Relaxed crystal structures

AgAlI4 (P-42c), relaxed in r2SCAN+rVV10:
{"group": "P-42c", "cell": {"a": 6.316, "c": 11.754}, "sites": [["Ag", "2e", 0, 0, 0], ["Al", "2d", 0, 0.5, 0.25], ["I", "8n", 0.2523, 0.276, 0.1299]]}

Cs2AgI3 (Pnma), relaxed in r2SCAN+rVV10:
{"group": "Pnma", "cell": {"a": 14.505, "b": 4.909, "c": 15.225}, "sites": [["Cs", "4c", 0.1782, 0.25, 0.4815], ["Cs", "4c", 0.5151, 0.25, 0.6773], ["Ag", "4c", 0.2565, 0.25, 0.1918], ["I", "4c", 0.1314, 0.25, 0.0483], ["I", "4c", 0.4435, 0.25, 0.1355], ["I", "4c", 0.2771, 0.25, 0.7868]]}

AgAlBr4 (I-4), relaxed in r2SCAN+rVV10:
{"group": "I-4", "cell": {"a": 5.873, "c": 10.752}, "sites": [["Ag", "2a", 0, 0, 0], ["Al", "2c", 0, 0.5, 0.25], ["Br", "8g", 0.2559, 0.2934, 0.1312]]}

Cs2AgYBr6 (I4/m), relaxed in r2SCAN+rVV10:
{"group": "I4/m", "cell": {"a": 7.856, "c": 11.223}, "sites": [["Cs", "4d", 0, 0.5, 0.25], ["Y", "2a", 0, 0, 0], ["Ag", "2b", 0, 0, 0.5], ["Br", "4e", 0, 0, 0.2473], ["Br", "8h", 0.2255, 0.2713, 0]]}

Li2AgI3 (Cmc21), relaxed in r2SCAN+rVV10:
{"group": "Cmc2_1", "cell": {"a": 13.559, "b": 7.835, "c": 7.397}, "sites": [["Li", "8b", 0.1681, 0.3333, 0], ["Ag", "4a", 0, 0.1725, 0.503], ["I", "8b", 0.1708, 0.3391, 0.3709], ["I", "4a", 0, 0.1725, 0.8859]]}

Li4AgI5 (I-4), relaxed in r2SCAN+rVV10:
{"group": "I-4", "cell": {"a": 10.084, "c": 6.385}, "sites": [["Ag", "2a", 0, 0, 0], ["Li", "8g", 0.1983, 0.4002, 0.0007], ["I", "2c", 0, 0.5, 0.25], ["I", "8g", 0.2045, 0.8973, 0.2577]]}

Li4AgI5 (Pna21), relaxed in r2SCAN+rVV10:
{"group": "Pna2_1", "cell": {"a": 7.817, "b": 22.586, "c": 7.359}, "sites": [["Li", "4a", 0.1662, -0.0002, 0.499], ["Li", "4a", 0.1678, 0.1998, 0.5], ["Ag", "4a", 0.1673, 0.4, 0.502], ["Li", "4a", 0.1683, 0.601, 0.4985], ["Li", "4a", 0.1647, 0.7993, 0.4977], ["I", "4a", 0.1636, 0.0027, 0.872], ["I", "4a", 0.167, 0.2004, 0.8732], ["I", "4a", 0.1663, 0.3996, 0.8872], ["I", "4a", 0.1746, 0.5996, 0.8721], ["I", "4a", 0.1618, 0.7975, 0.8722]]}

Li2AgI3 (C2/m), relaxed in r2SCAN+rVV10:
{"group": "C2/m", "cell": {"a": 7.371, "b": 12.766, "c": 7.358, "beta": 109.52}, "sites": [["Ag", "4g", 0, 0.1666, 0], ["Li", "2b", 0, 0.5, 0], ["Li", "2c", 0, 0, 0.5], ["Li", "4h", 0, 0.3318, 0.5], ["I", "4i", 0.2551, 0, 0.2526], ["I", "8j", 0.2494, 0.3352, 0.2548]]}

Li2AgI3 (Cmc21), relaxed in r2SCAN+rVV10:
{"group": "Cmc2_1", "cell": {"a": 4.55, "b": 23.483, "c": 7.396}, "sites": [["Li", "4a", 0, 0.1088, -0.0001], ["Li", "4a", 0, 0.4456, 0], ["Ag", "4a", 0, 0.7807, 0.0043], ["I", "4a", 0, 0.1066, 0.3721], ["I", "4a", 0, 0.4439, 0.3728], ["I", "4a", 0, 0.7803, 0.3866]]}
